Relaxed structures: P-3m1 Ta2C(0001) on Pnma Co2Si(101)

11 cells of Ta2C(0001) on 3 of Co2Si(101), with [5-4-10] along [10-1]; the film is strained by +4.4% and −2.9% in the plane and −0.2% along its normal. The learned potential PET-MAD placed the film on the substrate, for up to three pairs of terminations. DFT then relaxed up to 6 Å on each side of the interface, with the rest of the substrate held and the rest of the film rigid, and the same atoms of each slab alone.

The interface (33 C, 72 Co, 36 Si and 66 Ta atoms), relaxed in r2SCAN+rVV10:
207
Lattice="0 8.4718 0 -10.9778 0 0 0 0 38.4" pbc="T T F"
Co -10.063 1.48 6.878
Co -6.404 1.48 6.878
Co -2.744 1.48 6.878
Si -8.233 5.409 7.075
Si -4.574 5.409 7.075
Si -0.915 5.409 7.075
Co -10.063 6.699 7.196
Co -6.404 6.699 7.196
Co -2.745 6.699 7.196
Co -8.232 0.106 7.254
Co -4.573 0.106 7.254
Co -0.913 0.106 7.254
Co -10.063 4.085 7.436
Co -6.404 4.085 7.436
Co -2.745 4.085 7.436
Si -8.233 2.569 7.601
Si -4.574 2.569 7.601
Si -0.914 2.569 7.601
Si -10.062 0.013 8.61
Si -6.403 0.013 8.61
Si -2.744 0.013 8.61
Co -8.233 6.841 8.923
Co -4.574 6.841 8.923
Co -0.914 6.841 8.923
Co -10.063 2.362 9.157
Co -6.404 2.362 9.157
Co -2.744 2.362 9.157
Co -8.234 4.197 9.211
Co -4.575 4.197 9.211
Co -0.916 4.197 9.211
Si -10.063 5.526 9.352
Si -6.404 5.526 9.352
Si -2.744 5.526 9.352
Co -8.233 0.713 9.739
Co -4.574 0.713 9.739
Co -0.915 0.713 9.739
Co -10.063 7.467 10.61
Co -6.404 7.467 10.61
Co -2.745 7.467 10.61
Si -8.233 2.667 10.921
Si -4.574 2.667 10.921
Si -0.914 2.667 10.921
Co -10.063 3.984 11.055
Co -6.404 3.984 11.055
Co -2.745 3.984 11.055
Co -8.234 5.801 11.113
Co -4.575 5.801 11.113
Co -0.915 5.801 11.113
Co -10.062 1.369 11.402
Co -6.403 1.369 11.402
Co -2.744 1.369 11.402
Si -8.233 8.101 11.745
Si -4.574 8.101 11.745
Si -0.915 8.101 11.745
Si -10.06 5.793 12.498
Si -6.406 5.8 12.506
Si -2.745 5.787 12.507
Co -8.236 4.086 12.811
Co -4.583 4.084 12.829
Co -0.914 4.082 12.82
Co -8.23 1.458 13.141
Co -4.578 1.458 13.143
Co -0.917 1.454 13.135
Co -10.06 8.092 13.13
Co -6.402 8.099 13.14
Co -2.745 8.088 13.123
Si -10.063 2.783 13.326
Si -6.408 2.796 13.312
Si -2.751 2.805 13.278
Co -8.239 6.429 13.687
Co -4.567 6.418 13.685
Co -0.911 6.423 13.671
Co -10.067 4.752 14.531
Co -6.417 4.766 14.536
Co -2.768 4.735 14.552
Si -8.22 8.399 14.854
Si -4.558 8.398 14.855
Si -0.916 8.398 14.869
Co -10.082 1.224 15.007
Co -6.373 1.277 15.032
Co -2.717 1.267 14.955
Co -8.234 3.1 14.991
Co -4.618 3.071 15.037
Co -0.935 3.073 14.999
Co -2.74 7.052 15.337
Co -10.071 7.086 15.372
Co -6.374 7.112 15.361
Si -0.935 5.456 15.74
Si -4.606 5.407 15.784
Si -8.231 5.458 15.776
Si -10.123 3.023 16.373
Si -2.759 3.032 16.406
Si -6.479 3 16.562
Co -8.26 1.423 16.708
Co -4.495 1.351 16.826
Si -2.667 0.157 16.923
Co -0.819 1.412 16.962
Co -8.103 7.319 17.137
Si -6.385 0.26 17.203
Co -6.391 5.443 17.223
Co -10.129 5.483 17.199
Co -2.779 5.457 17.205
Co -4.582 7.266 17.195
Co -0.959 7.29 17.206
Si -9.973 8.466 17.179
Co -4.612 3.649 17.449
Co -8.372 3.813 17.385
Co -0.956 3.828 17.376
Ta -8.244 0.968 19.196
Ta -5.261 1.814 19.245
Ta -2.299 2.622 19.168
Ta -10.233 3.388 19.201
Ta -1.236 5.667 19.238
Ta -9.266 6.443 19.237
Ta -0.326 0.288 19.336
Ta -7.167 4.131 19.323
Ta -4.255 4.994 19.308
Ta -6.271 7.174 19.287
Ta -3.276 7.918 19.307
C -4.938 0.034 20.524
C -1.971 0.821 20.515
C -9.922 1.564 20.462
C -6.931 2.304 20.492
C -3.946 3.124 20.523
C -0.94 3.864 20.504
C -8.906 4.65 20.514
C -10.904 6.971 20.539
C -7.931 7.729 20.542
C -5.916 5.447 20.6
C -2.902 6.207 20.575
Ta -3.617 1.34 21.75
Ta -0.622 2.104 21.73
Ta -8.611 2.845 21.719
Ta -2.608 4.394 21.744
Ta -10.598 5.16 21.744
Ta -6.606 0.552 21.757
Ta -5.602 3.628 21.773
Ta -7.623 5.942 21.77
Ta -4.603 6.728 21.789
Ta -1.604 7.483 21.775
Ta -9.6 8.261 21.761
Ta -0.364 0.296 24.186
Ta -8.348 1.067 24.186
Ta -5.354 1.837 24.186
Ta -2.36 2.607 24.186
Ta -10.344 3.377 24.186
Ta -7.35 4.147 24.186
Ta -4.356 4.917 24.186
Ta -1.362 5.688 24.186
Ta -9.346 6.458 24.186
Ta -6.352 7.228 24.186
Ta -3.358 7.998 24.186
C -5.021 0.04 25.434
C -2.027 0.81 25.434
C -10.011 1.58 25.434
C -7.017 2.35 25.434
C -4.023 3.121 25.434
C -1.029 3.891 25.434
C -9.013 4.661 25.434
C -6.019 5.431 25.434
C -3.025 6.201 25.434
C -0.031 6.971 25.434
C -8.015 7.742 25.434
Ta -6.685 0.553 26.681
Ta -3.691 1.323 26.681
Ta -0.697 2.093 26.681
Ta -8.681 2.863 26.681
Ta -5.687 3.633 26.681
Ta -2.693 4.404 26.681
Ta -10.677 5.174 26.681
Ta -7.683 5.944 26.681
Ta -4.689 6.714 26.681
Ta -1.695 7.484 26.681
Ta -9.679 8.254 26.681
Ta -0.423 0.318 29.091
Ta -8.407 1.088 29.091
Ta -5.413 1.858 29.091
Ta -2.419 2.629 29.091
Ta -10.403 3.399 29.091
Ta -7.409 4.169 29.091
Ta -4.415 4.939 29.091
Ta -1.421 5.709 29.091
Ta -9.405 6.479 29.091
Ta -6.411 7.25 29.091
Ta -3.417 8.02 29.091
C -5.085 0.063 30.328
C -2.091 0.833 30.328
C -10.075 1.603 30.328
C -7.081 2.374 30.328
C -4.087 3.144 30.328
C -1.093 3.914 30.328
C -9.077 4.684 30.328
C -6.083 5.454 30.328
C -3.089 6.224 30.328
C -0.095 6.995 30.328
C -8.079 7.765 30.328
Ta -6.745 0.575 31.582
Ta -3.751 1.345 31.582
Ta -0.757 2.115 31.582
Ta -8.741 2.885 31.582
Ta -5.747 3.656 31.582
Ta -2.753 4.426 31.582
Ta -10.737 5.196 31.582
Ta -7.743 5.966 31.582
Ta -4.749 6.736 31.582
Ta -1.755 7.506 31.582
Ta -9.739 8.277 31.582

The strained slab of P-3m1 Ta2C(0001) alone (33 C and 66 Ta atoms), relaxed in r2SCAN+rVV10:
99
Lattice="0 8.4718 0 -10.9778 0 0 0 0 25.6" pbc="T T F"
Ta -0.201 0.244 6.661
Ta -8.184 1.015 6.661
Ta -5.191 1.785 6.661
Ta -2.197 2.555 6.661
Ta -10.18 3.325 6.661
Ta -7.187 4.095 6.661
Ta -4.193 4.865 6.661
Ta -1.199 5.636 6.661
Ta -9.182 6.406 6.661
Ta -6.189 7.176 6.661
Ta -3.195 7.946 6.661
C -1.877 0.766 7.869
C -9.861 1.536 7.869
C -6.867 2.306 7.869
C -3.873 3.076 7.869
C -0.879 3.846 7.869
C -8.863 4.616 7.869
C -5.869 5.387 7.869
C -2.875 6.157 7.869
C -10.859 6.927 7.869
C -7.865 7.697 7.869
C -4.871 8.467 7.869
Ta -6.548 0.512 9.111
Ta -3.554 1.282 9.111
Ta -0.56 2.053 9.111
Ta -8.544 2.823 9.111
Ta -5.55 3.593 9.111
Ta -2.556 4.363 9.111
Ta -10.54 5.133 9.111
Ta -7.546 5.904 9.111
Ta -4.552 6.674 9.111
Ta -1.558 7.444 9.111
Ta -9.542 8.214 9.111
Ta -0.33 0.271 11.552
Ta -8.313 1.041 11.552
Ta -5.32 1.811 11.552
Ta -2.326 2.581 11.552
Ta -10.309 3.351 11.552
Ta -7.316 4.121 11.552
Ta -4.322 4.891 11.552
Ta -1.328 5.662 11.552
Ta -9.312 6.432 11.552
Ta -6.318 7.202 11.552
Ta -3.324 7.972 11.552
C -4.987 0.014 12.8
C -1.993 0.784 12.8
C -9.976 1.554 12.8
C -6.983 2.325 12.8
C -3.989 3.095 12.8
C -0.995 3.865 12.8
C -8.979 4.635 12.8
C -5.985 5.405 12.8
C -2.991 6.175 12.8
C -10.975 6.946 12.8
C -7.981 7.716 12.8
Ta -6.65 0.527 14.048
Ta -3.656 1.297 14.048
Ta -0.662 2.067 14.048
Ta -8.646 2.837 14.048
Ta -5.652 3.607 14.048
Ta -2.658 4.378 14.048
Ta -10.642 5.148 14.048
Ta -7.648 5.918 14.048
Ta -4.654 6.688 14.048
Ta -1.66 7.458 14.048
Ta -9.644 8.228 14.048
Ta -0.388 0.292 16.457
Ta -8.372 1.062 16.457
Ta -5.378 1.832 16.457
Ta -2.384 2.603 16.457
Ta -10.368 3.373 16.457
Ta -7.374 4.143 16.457
Ta -4.38 4.913 16.457
Ta -1.386 5.683 16.457
Ta -9.37 6.453 16.457
Ta -6.376 7.224 16.457
Ta -3.382 7.994 16.457
C -5.05 0.037 17.694
C -2.056 0.807 17.694
C -10.04 1.577 17.694
C -7.046 2.348 17.694
C -4.052 3.118 17.694
C -1.058 3.888 17.694
C -9.042 4.658 17.694
C -6.048 5.428 17.694
C -3.054 6.198 17.694
C -0.06 6.969 17.694
C -8.044 7.739 17.694
Ta -6.71 0.549 18.948
Ta -3.716 1.319 18.948
Ta -0.723 2.089 18.948
Ta -8.706 2.86 18.948
Ta -5.713 3.63 18.948
Ta -2.719 4.4 18.948
Ta -10.702 5.17 18.948
Ta -7.708 5.94 18.948
Ta -4.715 6.71 18.948
Ta -1.721 7.481 18.948
Ta -9.704 8.251 18.948

The interface (33 C, 72 Co, 36 Si and 66 Ta atoms), relaxed in r2SCAN+rVV10:
207
Lattice="0 8.4718 0 -10.9778 0 0 0 0 38.4" pbc="T T F"
Si -10.063 2.813 6.758
Si -6.404 2.813 6.758
Si -2.745 2.813 6.758
Co -8.233 1.147 7.047
Co -4.574 1.147 7.047
Co -0.915 1.147 7.047
Co -10.059 5.1 7.367
Co -6.399 5.1 7.367
Co -2.74 5.1 7.367
Co -8.233 6.932 7.352
Co -4.574 6.932 7.352
Co -0.915 6.932 7.352
Si -10.062 8.226 7.371
Si -6.403 8.226 7.371
Si -2.744 8.226 7.371
Co -8.234 3.404 7.857
Co -4.575 3.404 7.857
Co -0.915 3.404 7.857
Co -10.062 1.683 8.713
Co -6.403 1.683 8.713
Co -2.744 1.683 8.713
Si -8.232 5.392 8.984
Si -4.572 5.392 8.984
Si -0.913 5.392 8.984
Co -8.232 0.041 9.174
Co -4.573 0.041 9.174
Co -0.914 0.041 9.174
Co -10.063 6.737 9.16
Co -6.404 6.737 9.16
Co -2.745 6.737 9.16
Co -10.061 4.096 9.484
Co -6.402 4.096 9.484
Co -2.743 4.096 9.484
Si -8.232 2.35 9.865
Si -4.573 2.35 9.865
Si -0.914 2.35 9.865
Si -10.062 0.073 10.581
Si -6.403 0.073 10.581
Si -2.744 0.073 10.581
Co -8.233 6.806 10.901
Co -4.573 6.806 10.901
Co -0.914 6.806 10.901
Co -10.063 2.365 11.219
Co -6.404 2.365 11.219
Co -2.745 2.365 11.219
Co -8.232 4.192 11.233
Co -4.573 4.192 11.233
Co -0.914 4.192 11.233
Si -10.062 5.51 11.392
Si -6.403 5.51 11.392
Si -2.744 5.51 11.392
Co -8.233 0.681 11.741
Co -4.574 0.681 11.741
Co -0.915 0.681 11.741
Co -10.054 7.476 12.607
Co -6.397 7.485 12.609
Co -2.751 7.487 12.611
Si -8.23 2.65 12.942
Si -0.919 2.646 12.932
Si -4.585 2.656 12.939
Co -10.049 3.978 13.111
Co -6.407 3.988 13.094
Co -2.748 3.989 13.089
Co -8.205 5.805 13.119
Co -4.59 5.817 13.097
Co -0.9 5.8 13.087
Co -10.065 1.365 13.459
Co -6.411 1.369 13.487
Co -2.774 1.389 13.48
Si -8.225 8.095 13.789
Si -0.912 8.129 13.776
Si -4.587 8.165 13.796
Si -10.026 5.847 14.441
Si -2.737 5.864 14.41
Si -6.396 5.785 14.523
Co -0.929 4.032 14.793
Co -4.573 4.057 14.796
Co -8.201 4.035 14.859
Co -8.24 1.403 15.232
Co -0.945 1.435 15.223
Co -10.05 8.128 15.195
Co -6.424 8.12 15.23
Co -2.736 8.151 15.19
Co -4.612 1.445 15.298
Si -10.098 2.724 15.366
Si -6.407 2.745 15.473
Si -2.772 2.704 15.488
Co -0.879 6.465 15.548
Co -4.556 6.526 15.565
Co -8.221 6.423 15.685
Co -2.688 4.756 16.349
Co -10.083 4.706 16.383
Co -6.301 4.718 16.539
Si -0.894 8.36 16.923
Si -8.259 8.352 17.003
Si -4.638 8.419 17.018
Co -10.168 1.249 17.13
Co -8.393 2.896 17.11
Co -2.771 1.18 17.224
Co -0.982 3.082 17.162
Co -4.476 3.218 17.176
Co -6.505 1.279 17.269
Co -2.614 7.006 17.318
Co -10.043 6.975 17.408
Co -6.385 7.007 17.44
Si -8.222 5.035 17.481
Si -0.875 5.344 17.455
Si -4.382 5.529 17.455
Ta -10.475 3.854 19.221
Ta -1.487 1.552 19.306
Ta -2.592 4.598 19.261
Ta -9.469 0.763 19.386
Ta -4.527 2.205 19.362
Ta -7.47 3.096 19.359
Ta -3.572 7.678 19.431
Ta -5.635 5.341 19.523
Ta -0.558 6.95 19.461
Ta -6.491 8.461 19.455
Ta -8.527 6.284 19.566
C -1.196 3.348 20.548
C -0.192 0.273 20.624
C -3.177 1.003 20.637
C -9.176 2.581 20.591
C -4.22 4.068 20.629
C -10.229 5.64 20.642
C -2.249 6.376 20.643
C -6.188 1.784 20.691
C -7.262 4.877 20.744
C -5.208 7.147 20.723
C -8.181 8.012 20.737
Ta -10.872 2.054 21.831
Ta -2.874 2.808 21.838
Ta -0.916 5.095 21.849
Ta -4.865 0.507 21.918
Ta -7.881 1.304 21.895
Ta -5.886 3.564 21.904
Ta -8.922 4.337 21.875
Ta -3.887 5.864 21.908
Ta -9.896 7.448 21.913
Ta -1.887 8.215 21.88
Ta -6.883 6.67 21.955
Ta -9.627 0.754 24.318
Ta -1.644 1.524 24.318
Ta -4.638 2.295 24.318
Ta -7.632 3.065 24.318
Ta -10.626 3.835 24.318
Ta -2.642 4.605 24.318
Ta -5.636 5.375 24.318
Ta -8.63 6.146 24.318
Ta -0.646 6.916 24.318
Ta -3.64 7.686 24.318
Ta -6.634 8.456 24.318
C -0.313 0.241 25.566
C -3.307 1.011 25.566
C -6.301 1.781 25.566
C -9.295 2.551 25.566
C -1.311 3.321 25.566
C -4.305 4.091 25.566
C -7.299 4.862 25.566
C -10.293 5.632 25.566
C -2.309 6.402 25.566
C -5.303 7.172 25.566
C -8.297 7.942 25.566
Ta -4.97 0.498 26.813
Ta -7.964 1.268 26.813
Ta -10.958 2.038 26.813
Ta -2.974 2.809 26.813
Ta -5.968 3.579 26.813
Ta -8.962 4.349 26.813
Ta -0.978 5.119 26.813
Ta -3.972 5.889 26.813
Ta -6.966 6.659 26.813
Ta -9.96 7.43 26.813
Ta -1.976 8.2 26.813
Ta -9.686 0.733 29.222
Ta -1.702 1.503 29.222
Ta -4.696 2.273 29.222
Ta -7.69 3.043 29.222
Ta -10.684 3.813 29.222
Ta -2.7 4.584 29.222
Ta -5.694 5.354 29.222
Ta -8.688 6.124 29.222
Ta -0.704 6.894 29.222
Ta -3.698 7.664 29.222
Ta -6.692 8.434 29.222
C -0.377 0.218 30.459
C -3.37 0.988 30.459
C -6.364 1.758 30.459
C -9.358 2.528 30.459
C -1.375 3.298 30.459
C -4.368 4.068 30.459
C -7.362 4.839 30.459
C -10.356 5.609 30.459
C -2.373 6.379 30.459
C -5.366 7.149 30.459
C -8.36 7.919 30.459
Ta -5.03 0.476 31.713
Ta -8.024 1.246 31.713
Ta -0.041 2.016 31.713
Ta -3.035 2.786 31.713
Ta -6.029 3.557 31.713
Ta -9.023 4.327 31.713
Ta -1.039 5.097 31.713
Ta -4.032 5.867 31.713
Ta -7.026 6.637 31.713
Ta -10.02 7.407 31.713
Ta -2.037 8.178 31.713

The interface (33 C, 72 Co, 36 Si and 66 Ta atoms), relaxed in r2SCAN+rVV10:
207
Lattice="0 8.4718 0 -10.9778 0 0 0 0 38.4" pbc="T T F"
Co -8.232 3.285 6.537
Co -4.573 3.285 6.537
Co -0.913 3.285 6.537
Co -10.062 1.684 7.298
Co -6.402 1.684 7.298
Co -2.743 1.684 7.298
Si -8.233 5.34 7.533
Si -4.574 5.34 7.533
Si -0.914 5.34 7.533
Co -8.232 0.065 7.696
Co -4.572 0.065 7.696
Co -0.913 0.065 7.696
Co -10.063 6.662 7.722
Co -6.404 6.662 7.722
Co -2.744 6.662 7.722
Co -10.063 4.033 7.962
Co -6.404 4.033 7.962
Co -2.744 4.033 7.962
Si -8.232 2.279 8.453
Si -4.573 2.279 8.453
Si -0.914 2.279 8.453
Si -10.062 0.059 9.036
Si -6.402 0.059 9.036
Si -2.743 0.059 9.036
Co -8.233 6.818 9.396
Co -4.574 6.818 9.396
Co -0.914 6.818 9.396
Co -8.233 4.197 9.744
Co -4.574 4.197 9.744
Co -0.915 4.197 9.744
Co -10.063 2.379 9.76
Co -6.404 2.379 9.76
Co -2.745 2.379 9.76
Si -10.062 5.517 9.871
Si -6.403 5.517 9.871
Si -2.744 5.517 9.871
Co -8.233 0.678 10.256
Co -4.574 0.678 10.256
Co -0.915 0.678 10.256
Co -10.063 7.486 11.085
Co -6.404 7.486 11.085
Co -2.745 7.486 11.085
Si -8.233 2.653 11.464
Si -4.574 2.653 11.464
Si -0.914 2.653 11.464
Co -10.063 3.987 11.603
Co -6.404 3.987 11.603
Co -2.745 3.987 11.603
Co -8.234 5.813 11.625
Co -4.575 5.813 11.625
Co -0.916 5.813 11.625
Co -10.063 1.349 11.938
Co -6.404 1.349 11.938
Co -2.744 1.349 11.938
Si -8.233 8.101 12.272
Si -4.574 8.101 12.272
Si -0.915 8.101 12.272
Si -10.065 5.805 13.018
Si -6.411 5.821 13.002
Si -2.745 5.821 13.017
Co -8.23 4.087 13.333
Co -4.572 4.088 13.334
Co -0.918 4.087 13.357
Co -8.227 1.443 13.671
Co -4.566 1.444 13.694
Co -0.913 1.446 13.683
Co -10.062 8.095 13.661
Co -6.408 8.102 13.668
Co -2.742 8.109 13.663
Si -10.062 2.792 13.807
Si -6.391 2.772 13.84
Si -2.741 2.789 13.815
Co -8.24 6.428 14.199
Co -4.591 6.449 14.182
Co -0.908 6.437 14.204
Co -10.078 4.721 15.049
Co -6.405 4.732 15.012
Co -2.766 4.745 15.031
Si -8.227 8.404 15.399
Si -4.572 8.412 15.428
Si -0.909 8.416 15.412
Co -10.028 1.275 15.517
Co -8.225 3.083 15.512
Co -4.529 3.117 15.537
Co -6.386 1.254 15.587
Co -2.728 1.312 15.582
Co -0.939 3.077 15.579
Co -2.765 7.087 15.82
Co -10.068 7.059 15.871
Co -6.437 7.062 15.875
Si -4.603 5.394 16.237
Si -8.25 5.335 16.253
Si -0.972 5.323 16.251
Si -6.377 3.107 16.929
Si -10.041 3.106 16.968
Si -2.651 3.099 17.192
Co -0.855 1.437 17.372
Co -8.165 1.601 17.404
Co -4.541 1.616 17.4
Si -9.943 0.206 17.513
Si -6.406 0.048 17.626
Si -2.769 0.132 17.565
Co -6.432 5.233 17.594
Co -10.139 5.298 17.593
Co -2.792 5.367 17.605
Co -0.959 7.193 17.586
Co -4.558 7.265 17.606
Co -8.296 7.162 17.658
Ta -9.912 2.391 19.529
Ta -6.895 3.203 19.538
Ta -3.938 3.966 19.486
Ta -0.97 4.773 19.466
Ta -1.986 1.685 19.603
Ta -8.867 5.548 19.598
Ta -5.945 6.354 19.637
Ta -7.948 0.16 19.709
Ta -4.905 0.818 19.685
Ta -2.922 7.033 19.665
Ta -10.918 7.784 19.69
C -0.629 2.967 20.77
C -8.592 3.713 20.768
C -5.604 4.506 20.824
C -2.616 5.226 20.839
C -10.583 6.004 20.848
C -9.616 0.662 20.907
C -6.585 1.431 20.871
C -3.621 2.194 20.864
C -7.591 6.825 20.926
C -4.591 7.563 20.947
C -1.611 8.363 20.881
Ta -10.28 4.228 22.022
Ta -3.272 0.392 22.137
Ta -0.31 1.197 22.079
Ta -8.283 1.96 22.081
Ta -5.288 2.717 22.079
Ta -2.288 3.478 22.064
Ta -7.286 4.997 22.078
Ta -4.289 5.748 22.084
Ta -1.288 6.53 22.092
Ta -9.283 7.33 22.126
Ta -6.281 8.097 22.149
Ta -8.032 0.139 24.522
Ta -5.038 0.909 24.522
Ta -2.045 1.679 24.522
Ta -10.028 2.45 24.522
Ta -7.034 3.22 24.522
Ta -4.04 3.99 24.522
Ta -1.046 4.76 24.522
Ta -9.03 5.53 24.522
Ta -6.036 6.3 24.522
Ta -3.042 7.071 24.522
Ta -0.049 7.841 24.522
C -9.695 0.653 25.77
C -6.702 1.423 25.77
C -3.707 2.193 25.77
C -0.714 2.963 25.77
C -8.697 3.733 25.77
C -5.703 4.504 25.77
C -2.709 5.274 25.77
C -10.693 6.044 25.77
C -7.699 6.814 25.77
C -4.705 7.584 25.77
C -1.711 8.354 25.77
Ta -3.375 0.395 27.018
Ta -0.381 1.165 27.018
Ta -8.365 1.936 27.018
Ta -5.371 2.706 27.018
Ta -2.377 3.476 27.018
Ta -10.361 4.246 27.018
Ta -7.367 5.016 27.018
Ta -4.373 5.787 27.018
Ta -1.379 6.557 27.018
Ta -9.363 7.327 27.018
Ta -6.369 8.097 27.018
Ta -8.091 0.161 29.427
Ta -5.097 0.931 29.427
Ta -2.103 1.701 29.427
Ta -10.087 2.471 29.427
Ta -7.093 3.241 29.427
Ta -4.099 4.011 29.427
Ta -1.105 4.782 29.427
Ta -9.089 5.552 29.427
Ta -6.095 6.322 29.427
Ta -3.101 7.092 29.427
Ta -0.107 7.862 29.427
C -9.759 0.676 30.664
C -6.765 1.446 30.664
C -3.771 2.216 30.664
C -0.777 2.986 30.664
C -8.761 3.756 30.664
C -5.767 4.527 30.664
C -2.773 5.297 30.664
C -10.757 6.067 30.664
C -7.763 6.837 30.664
C -4.769 7.607 30.664
C -1.775 8.377 30.664
Ta -3.435 0.418 31.918
Ta -0.441 1.188 31.918
Ta -8.425 1.958 31.918
Ta -5.431 2.728 31.918
Ta -2.437 3.498 31.918
Ta -10.421 4.268 31.918
Ta -7.427 5.039 31.918
Ta -4.433 5.809 31.918
Ta -1.439 6.579 31.918
Ta -9.423 7.349 31.918
Ta -6.429 8.119 31.918
